Relaxed structures: amorphous Ge50P11Sb8S31

A learned potential made each cell by melting and quenching, and DFT then relaxed it at 0 K.

A cell of the glass, with its volume free (Ge48P10S30Sb8), relaxed in r2SCAN+rVV10:
96
Lattice="13.0918 0 0 0 13.0918 0 0 0 13.0918" pbc="T T T"
Ge 8.59 1.061 0.098
Sb 0.152 12.988 0.219
Ge 8.204 5.458 0.343
Ge 6.135 1.428 0.447
Ge 4.565 5.123 0.428
Ge 5.147 8.92 0.447
Ge 11.315 3.48 0.712
Ge 7.582 8.176 0.723
S 2.738 1.433 1.176
Ge 1.484 8.741 1.165
Ge 9.305 10.08 1.233
S 5.406 12.26 1.206
S 11.234 5.655 1.676
S 1.593 6.514 1.801
P 9.555 1.904 2.116
P 8.301 3.744 2.132
P 3.517 9.277 2.121
S 5.428 5.588 2.421
Ge 7.406 11.153 2.36
P 13.007 9.478 2.734
Ge 6.006 3.303 3.034
Sb 0.737 11.883 3.119
Ge 3.525 11.425 3.207
Ge 2.002 1.87 3.286
Ge 9.65 5.345 3.341
Ge 8.245 0.261 3.432
S 12.947 2.504 3.421
Ge 12.824 6.529 3.501
Ge 3.028 7.442 3.652
Sb 6.545 8.943 3.826
S 2.951 3.81 3.879
Ge 8.842 7.614 4.303
S 0.975 8.607 4.398
S 10.196 12.615 4.403
Ge 0.742 4.326 4.514
S 10.666 8.927 4.747
S 10.752 4.5 5.102
S 6.862 3.702 5.218
Ge 2.623 0.61 5.333
Ge 7.21 1.477 5.387
P 3.709 10.136 5.525
Ge 9.853 10.811 5.701
Ge 4.972 0.684 5.936
Ge 4.01 5.437 6.04
Sb 1.495 11.38 6.026
Sb 7.356 10.152 6.267
S 8.603 6.631 6.412
S 5.531 7.254 6.644
S 12.494 0.474 6.701
S 0.788 3.94 6.793
Ge 11.016 6.329 6.757
Ge 5.129 11.5 6.803
Ge 1.3 1.757 7.053
S 2.258 6.733 7.121
Ge 3.673 8.432 7.158
Sb 10.966 2.329 7.334
Ge 8.48 1.256 7.529
S 4.7 1.695 7.971
Ge 4.857 3.99 7.997
Ge 7.503 7.986 8.021
Ge 10.542 11.22 8.136
S 8.523 12.291 8.487
S 10.517 4.986 8.722
S 7.002 4.4 8.758
S 13.076 8.644 8.795
Ge 4.018 11.575 9.002
S 3.791 9.225 9.288
S 9.643 9.416 9.259
Ge 1.8 1.302 9.491
Ge 7.478 2.34 9.529
P 1.39 12.072 9.6
Ge 12.109 12.312 9.798
Ge 11.241 1.554 9.891
S 3.571 4.348 9.864
Ge 1.749 7.662 10.036
Ge 11.403 8.438 10.231
S 0.1 2.755 10.282
Ge 11.059 5.991 10.62
Sb 6.181 11.706 10.588
Ge 5.935 6.553 10.675
Ge 3.632 2.294 10.811
Ge 5.853 1.217 11.055
Ge 9.318 2.397 11.187
S 0.102 5.945 11.504
S 7.658 7.913 11.484
Ge 1.931 11.621 11.935
P 1.092 9.324 12
P 11.63 11.544 11.99
P 9.944 4.444 12.07
S 6.381 4.568 12.176
Sb 9.082 11.703 12.208
P 12 9.407 12.327
Ge 0.358 3.857 12.41
S 4.082 7.125 12.438
Ge 4.456 11.081 12.429
Ge 2.795 3.289 12.94

A cell of the glass, with its volume free (Ge51P12S31Sb8), relaxed in r2SCAN+rVV10:
102
Lattice="13.4468 0 0 0 13.4468 0 0 0 13.4468" pbc="T T T"
S 12.042 6.95 0.266
Ge 4.72 0.137 0.516
Ge 13.419 8.711 0.7
Ge 2.523 8.934 0.83
S 11.949 12.448 0.835
P 11.693 2.666 1.238
Ge 10.433 0.678 1.266
Ge 7.822 6.152 1.254
S 2.137 11.35 1.306
S 7.576 11.302 1.413
Ge 5.879 9.74 1.461
Ge 5.028 2.445 1.613
S 8.312 3.907 1.595
Sb 2.141 2.091 1.666
S 5.654 6.057 1.792
Ge 4.372 11.606 1.983
S 2.116 6.151 2.446
Ge 13.295 5.631 2.54
S 8.994 7.539 2.519
S 12.692 9.163 2.699
Ge 10.425 3.941 2.796
Ge 13.429 3.09 2.924
Ge 6.763 1.012 3.072
Sb 12.738 11.971 3.177
P 9.181 0.271 3.292
Ge 5.731 8.866 3.803
Sb 10.065 11.263 3.85
Sb 2.38 0.509 4.004
Ge 6.136 6.441 3.986
Ge 4.935 12.963 3.999
Ge 12.466 1.131 4.216
P 10.137 1.99 4.289
S 3.51 9.104 4.292
Ge 2.836 6.961 4.4
Sb 8.746 6.189 4.623
P 6.668 2.716 4.72
Ge 12.981 6.03 4.948
S 4.435 5.575 5.119
S 6.952 10.085 5.312
S 11.433 7.655 5.365
Sb 2.515 2.879 5.599
S 12.256 4.164 6.042
Ge 8.528 2.266 6.06
S 1.352 6.781 6.086
Ge 4.961 2.063 6.222
Ge 7.896 8.232 6.235
Ge 10.354 12.35 6.225
Sb 0.869 11.622 6.337
Ge 12.498 0.15 6.488
P 4.957 13.113 6.49
S 8.68 4.329 7.063
S 6.401 7.135 7.433
Ge 8.893 0.347 7.591
Ge 11.289 7.203 7.565
Ge 10.814 4.759 7.658
Ge 3.002 12.617 7.676
S 5.709 3.168 7.948
P 9.516 8.752 7.961
Ge 1.594 2.336 8.1
Ge 10.645 10.814 8.067
S 3.118 9.094 8.17
Ge 6.691 12.761 8.208
Ge 13.063 10.403 8.405
Ge 12.85 1.33 8.61
Sb 0.243 7.84 8.695
S 2.05 4.4 8.856
P 3.662 10.792 9.036
P 5.899 10.674 9.234
S 2.904 0.806 9.281
Ge 11.51 3.214 9.427
Ge 6.074 8.154 9.45
P 9.189 11.946 9.534
S 9.525 2.14 9.824
Ge 4.862 2.298 9.912
P 8.54 8.355 9.868
S 6.278 0.458 10.148
S 6.29 5.071 10.313
S 11.973 7.949 10.603
P 0.058 11.255 10.55
Ge 12.773 0.121 10.823
Ge 10.213 0.211 10.892
P 8.829 10.265 10.927
Ge 2.539 4.433 11.118
Ge 8.496 5.102 11.097
Ge 2.518 11.27 11.161
Ge 6.558 10.707 11.572
S 1.622 6.47 11.721
Ge 12.043 3.771 11.81
Ge 12.866 6.121 11.813
S 0.849 3.058 12.013
S 3.17 9.249 11.99
Ge 12.315 9.776 12.078
Ge 4.964 5.242 12.192
Ge 5.563 8.557 12.579
S 10.095 10.261 12.584
S 8.207 6.889 12.684
S 5.706 3.009 12.82
Ge 8.046 3.159 12.778
Ge 8.801 0.733 12.868
Ge 2.43 12.982 13.042
Ge 6.86 12.633 13.122
Ge 0.199 0.918 13.209

A cell of the glass, with its volume free (Ge49P10S31Sb8), relaxed in r2SCAN+rVV10:
98
Lattice="13.2413 0 0 0 13.2413 0 0 0 13.2413" pbc="T T T"
S 12.53 8.856 0.054
S 7.747 4.854 0.19
Ge 1.002 7.006 0.172
Ge 10.775 7.143 0.431
S 6.456 8.743 0.478
P 6.972 1.084 0.703
S 2.846 8.187 1.122
Ge 9.83 10.557 1.097
Ge 1.836 4.384 1.17
Ge 1.724 11.491 1.204
S 11.801 4.048 1.431
S 4.095 4.989 1.359
Ge 11.412 1.855 1.539
Ge 7.218 3.225 1.648
S 2.083 1.889 1.737
S 9.428 8.4 2.053
Ge 0.057 9.682 2.101
Sb 0.229 0.249 2.32
Ge 6.02 10.052 2.307
Ge 8.116 0.257 2.607
S 11.617 11.244 2.58
Ge 5.052 3.581 2.742
P 8.185 11.195 2.821
Sb 3.888 11.825 2.759
Ge 3.876 1.408 3.178
P 10.101 1.325 3.423
S 1.372 4.805 3.418
Ge 8.795 3.262 3.526
Ge 12.335 5.028 3.49
S 9.234 5.427 3.483
Ge 12.516 7.66 3.598
S 6.047 8.474 3.939
Ge 10.256 8.59 4.25
Ge 2.365 10.096 4.211
S 6.652 0.635 4.308
P 5.581 4.39 4.873
Ge 2.792 6.313 4.892
Ge 13.028 0.172 5.035
Ge 9.02 10.689 5.049
Ge 7.173 2.686 5.189
P 11.767 3.46 5.259
S 3.4 1.329 5.422
Ge 4.559 9.324 5.39
Ge 9.478 6.557 5.462
P 0.448 2.468 5.655
S 1.344 11.676 5.722
Ge 11.076 11.959 5.91
Sb 0.455 7.443 6.016
Ge 4.06 3.314 6.284
Ge 12.819 10.179 6.386
S 5.461 11.16 6.429
S 2.431 4.797 6.662
Ge 11.02 5.119 6.776
S 7.692 6.506 6.812
S 4.434 7.602 6.847
Ge 7.642 10.717 7.259
Ge 7.57 2.351 7.555
P 8.108 0.049 7.918
S 10.309 8.923 7.86
Ge 0.332 2.412 8.002
Sb 2.388 8.472 7.982
Ge 9.441 3.775 8.068
Ge 10.443 13.021 8.175
Ge 8.081 8.321 8.253
Ge 3.747 11.097 8.293
Ge 5.305 2.781 8.393
S 0.082 10.528 8.553
Ge 11.208 2.1 8.688
S 1.687 0.792 8.773
Sb 12.186 6.098 8.974
Sb 4.928 0.287 9.257
Ge 0.977 4.383 9.297
S 5.335 9.968 9.605
Ge 2.558 6.366 9.753
Sb 11.662 9.228 9.946
P 8.951 4.928 10.089
Ge 7.43 13.201 10.179
Ge 10.455 11.617 10.255
Ge 5.281 4.013 10.554
Sb 5.135 6.677 10.559
Ge 8.023 7.189 10.605
Ge 2.922 1.199 10.707
P 11.59 2.942 10.906
S 2.12 10.905 10.906
S 8.313 11.267 10.93
P 10.9 5.022 11.054
S 1.224 7.51 11.17
S 0.345 3.264 11.328
Ge 7.546 3.671 11.531
Ge 4.177 10.22 11.49
S 3.559 3.096 11.754
S 9.623 8.264 11.867
S 11.709 12.669 11.901
Ge 8.272 1.393 12.007
Ge 2.578 12.615 12.361
Ge 10.687 1.337 12.453
S 4.828 12.08 12.578
Ge 4.471 8.192 12.811

A cell of the glass, with its volume free (Ge51P12S31Sb8), relaxed in r2SCAN+rVV10:
102
Lattice="13.3404 0 0 0 13.3404 0 0 0 13.3404" pbc="T T T"
S 12.959 2.193 0.028
Ge 8.679 6.911 0.145
Ge 3.188 1.001 0.294
Ge 6.613 3.557 0.301
Ge 5.269 5.661 0.53
S 0.404 8.692 0.528
S 9.962 8.876 0.645
Ge 5.688 1.323 0.949
Ge 6.53 10.475 0.85
Ge 9.593 13.229 0.859
S 6.61 7.487 1.004
S 0.007 12.159 1.312
Sb 10.681 5.084 1.363
P 2.198 8.096 1.481
Ge 8.423 3.786 1.852
Ge 12.379 3.027 2.125
Ge 2.76 10.46 2.059
Ge 8.832 10.244 2.255
S 0.835 4.468 2.436
Ge 11.528 12.723 2.449
Ge 3.028 3.379 2.512
S 4.198 5.417 2.52
S 4.974 11.198 2.531
Ge 8.846 1.525 2.606
Ge 0.14 10.193 2.573
P 6.782 0.45 2.884
S 11.05 10.736 3.457
Ge 10.484 6.34 3.775
Ge 8.804 8.212 3.811
S 2.604 0.232 3.939
Ge 12.249 1.252 3.902
Ge 7.275 4.571 3.92
P 4.9 8.18 4.036
S 12.413 7.357 4.184
Ge 1.022 5.999 4.396
Ge 6.825 6.936 4.431
Ge 5.946 10.339 4.553
Ge 10.003 1.699 4.824
P 6.323 0.856 4.953
S 3.484 3.71 5.085
Ge 5.708 3.126 5.227
Ge 0.946 0.939 5.334
S 0.665 10.437 5.303
Sb 9.512 4.289 5.439
Ge 4.243 13.164 5.443
S 3.574 7.79 5.577
S 9.208 9.544 5.684
Ge 11.707 10.072 5.77
S 4.162 11.021 5.934
S 0.117 4.478 6.142
Ge 9.149 13.137 6.239
Ge 0.459 12.196 6.702
Ge 1.975 2.801 6.761
Ge 6.935 6.961 6.859
S 11.498 12.034 6.947
S 3.832 0.937 7.376
S 6.232 3.263 7.426
S 0.796 7.773 7.424
Ge 7.84 4.814 7.538
Ge 4.566 7.001 7.549
S 10.546 6.865 7.572
Ge 8.797 8.417 7.714
Ge 12.031 8.508 7.77
S 7.136 11.265 7.938
Ge 0.981 5.592 7.984
S 9.047 1.239 8.092
Ge 3.406 4.8 8.222
Ge 1.604 11.438 8.891
Ge 11.089 2.449 8.994
Sb 3.021 9.064 9.054
Ge 9.159 10.719 9.105
Ge 3.571 12.875 9.165
S 12.684 0.753 9.379
Ge 5.754 11.774 9.573
S 12.915 5.1 9.669
Ge 6.125 7.488 9.882
Sb 8.93 4.658 9.956
Ge 9.178 13.26 10.002
P 5.804 1.778 10.182
S 2.04 2.407 10.324
P 3.239 5.505 10.53
Sb 11.909 9.114 10.476
P 5.103 9.672 10.511
Sb 8.696 7.411 10.758
P 11.904 12.734 10.777
P 6.89 0.032 10.96
Ge 3.737 1.081 11.125
S 9.968 1.996 11.173
Ge 6.734 3.737 11.169
Ge 2.235 7.562 11.184
P 5.27 5.67 11.288
S 8.317 10.307 11.298
Sb 0.498 11.124 11.291
P 1.952 4.007 11.69
Sb 13.085 6.703 11.654
Ge 10.331 10.578 12.386
Ge 11.342 0.808 12.624
Ge 4.603 9.828 12.772
S 3.375 3.463 13.118
P 3.524 7.724 13.156
S 3.021 11.348 13.269
Ge 7.047 12.858 13.284

A cell of the glass, with its volume free (Ge49P10S31Sb8), relaxed in r2SCAN+rVV10:
98
Lattice="13.2161 0 0 0 13.2161 0 0 0 13.2161" pbc="T T T"
Ge 0.952 3.407 0.038
S 10.167 3.965 0.078
Ge 2.97 7.996 0.06
Sb 8.889 9.735 0.184
Ge 3.369 3.493 0.274
S 7.503 2.077 0.366
S 4.74 9.427 0.614
S 0.181 5.441 0.664
Ge 6.333 5.755 0.682
S 13.094 1.71 1.063
Sb 6.903 13.048 1.462
Ge 7.474 7.836 1.581
S 3.108 12.545 1.883
Ge 7.018 3.745 2.111
Ge 9.485 4.602 2.127
S 9.573 6.881 2.149
Ge 4.333 3.364 2.52
Ge 2.365 7.368 2.471
Ge 4.02 10.47 2.469
Ge 10.224 10.288 2.641
Ge 4.759 0.878 2.697
S 10.707 12.542 2.69
S 4.315 6.361 2.773
S 12.3 9.172 3
Ge 13.183 2.592 3.117
Ge 8.681 0.126 3.449
P 2.095 3.563 3.493
P 5.976 10.968 3.6
P 11.306 4.045 3.747
Ge 0.457 11.014 3.747
Ge 6.961 8.801 3.817
P 2.434 9.361 3.794
Ge 1.311 5.744 4.071
S 8.483 2.22 4.162
Ge 11.188 7.646 4.588
S 0.205 0.979 4.714
Ge 9.032 9.661 4.757
Sb 5.765 4.864 4.883
P 12.38 5.539 4.897
Ge 4.495 0.576 5.172
Ge 2.225 1.9 5.212
Ge 8.456 11.971 5.428
Ge 5.777 7.47 5.453
P 4.956 11.351 5.553
Sb 10.216 2.958 5.747
Ge 3.516 8.404 5.756
P 2.247 6.477 6.121
S 0.246 10.829 6.123
Ge 12.4 8.811 6.523
S 10.37 12.213 6.542
Ge 3.751 4.692 6.727
S 5.484 1.709 6.782
S 2.011 3.215 7.018
Sb 7.387 3.857 7.046
Ge 10.165 9.978 6.968
P 6.67 11.594 6.955
S 8.658 6.288 7.168
Ge 6.923 7.809 7.565
S 3.257 9.6 7.646
Ge 7.989 9.902 8.189
S 12.799 0.716 8.449
Ge 1.285 6.318 8.377
S 13.054 8.135 8.523
Ge 0.221 11.645 8.531
S 8.789 1 8.641
S 11.468 4.633 8.633
Sb 2.874 13.088 8.77
Ge 5.486 12.543 8.877
Sb 5.206 4.431 9.02
Ge 9.75 5.927 9.168
Ge 3.03 7.958 9.228
Ge 5.368 7.055 9.297
Ge 2.994 2.476 9.903
S 11.015 11.169 9.857
S 10.122 7.924 10.045
Ge 6.992 0.898 10.075
Ge 9.837 13.038 10.211
Ge 12.951 5.271 10.31
S 5.358 10.731 10.269
S 8.318 4.696 10.359
Ge 12.833 1.101 10.634
Ge 7.554 10.027 10.718
P 0.732 3.11 10.923
Ge 2.672 11.739 11.144
S 6.475 7.776 11.152
Ge 2.095 9.284 11.279
S 8.027 12.586 11.463
S 10.862 1.17 11.642
Ge 6.193 2.789 11.65
S 13.137 9.065 11.848
S 0.574 12.598 11.857
P 4.026 1.768 12.055
Ge 7.939 6.129 12.054
Ge 11.921 11 12.146
Sb 4.176 5.749 12.293
Ge 9.993 7.475 12.334
Ge 11.566 5.524 12.476
Ge 4.333 12.638 12.86

A cell of the glass, with its volume free (Ge51P12S31Sb8), relaxed in r2SCAN+rVV10:
102
Lattice="13.3254 0 0 0 13.3254 0 0 0 13.3254" pbc="T T T"
P 5.11 8.984 0.148
Ge 9.44 12.072 0.086
Ge 5.559 11.257 0.196
Ge 4.649 2.828 0.326
Sb 9.954 6.379 0.289
S 3.098 6.239 0.419
Ge 2.802 8.473 0.372
Ge 3.577 12.718 0.467
Sb 9.041 2.489 0.81
Ge 7.981 4.923 1.371
S 6.186 1.706 1.68
Sb 2.346 3.374 1.667
S 8.243 9.123 1.67
Ge 7.634 11.312 1.679
P 12.884 2.351 2.011
P 12.532 0.224 2.16
S 0.317 6.139 2.206
Ge 6.218 8.07 2.213
S 11.635 9.898 2.203
Ge 11.463 5.646 2.385
Sb 2.83 0.637 2.72
Ge 2.423 8.961 2.809
Ge 10.293 13.15 2.954
S 3.741 10.824 3.117
P 9.757 2.153 3.34
Ge 0.304 10.261 3.335
P 11.561 3.369 3.379
S 4.5 5.416 3.372
Ge 7.757 6.121 3.577
Ge 5.158 1.61 3.718
Ge 0.616 12.756 3.945
Ge 5.527 9.747 4.043
Ge 10.16 6.609 4.216
Ge 10.819 9.018 4.16
Ge 7.265 11.59 4.182
Ge 3.426 7.195 4.544
Sb 0.838 6.28 4.643
Ge 5.046 3.864 4.893
S 1.388 3.872 5.032
P 6.796 0.477 5.073
P 7.355 4.38 5.175
S 12.837 9.253 5.227
Ge 9.423 10.795 5.25
S 10.761 12.606 5.157
Ge 8.449 2.234 5.345
Ge 12.577 3.4 5.547
S 2.692 10.118 6.176
Ge 4.848 8.922 6.337
S 3.787 0.858 6.433
Sb 11.49 5.698 6.359
Ge 0.004 12.53 6.532
S 7.99 7.707 6.607
Ge 12.251 1.491 7.142
S 5.976 10.938 7.102
Ge 7.521 5.554 7.277
Ge 4.683 3.795 7.384
Ge 5.806 0.356 7.521
Ge 9.846 2.113 7.485
S 9.728 10.634 7.486
S 2.08 7.232 7.743
Ge 2.206 13.214 7.684
P 1.972 9.259 7.9
Ge 9.685 4.57 8.03
S 6.404 2.61 8.074
S 5.455 5.802 8.085
S 12.127 8.231 8.322
S 2.744 3.923 8.525
Ge 8.666 8.883 8.452
Ge 13.124 10.318 8.573
S 8.939 0.495 8.795
Ge 0.107 6.168 8.797
Ge 1.799 1.942 9.064
S 12.918 2.519 9.112
Ge 6.687 10.3 9.111
P 10.902 5.552 9.751
S 5.176 8.647 9.789
Ge 3.232 9.783 9.809
Ge 3.073 12.233 9.772
Ge 10.48 7.859 9.936
P 4.937 0.289 10.239
Ge 9.543 1.107 10.866
S 13.166 10.119 11.046
Ge 6.309 11.883 11.126
S 0.646 6.786 11.182
Ge 0.991 12.73 11.15
S 8.761 3.225 11.292
Sb 2.945 5.368 11.424
P 1.997 1.594 11.451
S 7.586 6.736 11.524
Ge 1.643 8.8 11.49
Ge 10.608 4.512 11.815
Ge 6.895 8.875 11.769
S 9.614 10.394 11.829
S 5.478 4.098 12.009
P 3.989 1.07 12.15
S 7.863 13.32 12.082
Ge 11.294 8.83 12.221
Sb 11.633 0.169 12.397
Ge 1.15 3.533 12.53
Ge 11.706 2.702 13.245
S 1.653 11.746 13.2
Ge 6.181 6.004 13.291
